Relaxed point defects in SrIn2P2 (P63/mmc)

Each is one defect in a periodic cell, named by the atoms that it adds and removes. Nearby atoms may have rearranged, and its site needn't be the most stable one. Unless it was free, the lattice is the bulk crystal's, which may come from another functional.

One In vacancy (In27P28Sr14), relaxed in r2SCAN+rVV10:
69
Lattice="8.2116 -7.1114 0 2.0529 10.6672 0 -10.2645 10.6672 17.8506" pbc="T T T"
Sr 6.156 -3.558 0.01
Sr 8.212 -0.001 0.002
Sr 6.16 3.558 0.008
Sr 4.108 7.11 0.01
P 6.166 -1.192 1.938
P 8.204 2.367 1.937
P 2.054 5.933 1.938
P 6.159 5.924 1.944
P 2.058 -1.205 2.024
P -0.018 2.374 2.027
P 4.12 2.384 2.025
In 2.055 1.183 2.833
In 4.163 -2.398 3.146
In 6.201 1.152 3.138
In 8.16 4.703 3.147
In 0.008 4.792 3.14
In 4.099 4.803 3.146
In 2.003 8.276 3.138
In 4.057 -2.347 5.927
In -0.026 4.679 5.918
In 4.109 4.689 5.927
In -2.094 8.348 5.916
In 2.116 8.305 5.916
In 0.043 11.883 5.928
P -0.014 2.375 6.981
P 4.109 2.376 6.97
P 2.029 5.909 6.968
P -2.059 5.954 6.968
P 0.024 9.472 6.967
P 4.105 9.477 6.97
P -2.054 13.038 6.974
Sr 2.051 3.502 8.815
Sr -4.154 7.139 8.814
Sr 2.097 10.693 8.815
Sr -2.057 3.568 8.886
Sr -0.001 7.112 8.901
Sr 4.095 7.106 8.882
Sr -2.044 10.663 8.883
P 2.052 1.185 10.88
P 0.009 4.74 10.87
P -4.112 4.751 10.868
P -2.061 8.289 10.871
P 2.05 8.306 10.869
P -4.112 11.845 10.871
P 0.009 11.851 10.872
In 0.002 2.372 11.978
In -2.052 5.92 11.975
In 2.055 5.932 11.975
In -4.108 9.481 11.978
In -0.007 9.482 11.975
In -2.054 13.04 11.966
In -4.108 16.595 11.978
In -2.049 5.923 14.766
In -8.209 9.486 14.768
In -4.107 9.482 14.767
In -0.001 9.478 14.765
In -6.161 13.039 14.766
In -2.049 13.04 14.759
In -4.106 16.593 14.766
P -6.158 8.294 15.919
P -2.056 8.293 15.913
P -8.21 11.853 15.928
P -4.103 11.858 15.91
P 0.003 11.85 15.91
P -6.157 15.41 15.918
P -2.054 15.409 15.916
Sr -6.13 10.656 17.837
Sr -0.023 14.206 17.837
Sr -8.214 14.251 17.838
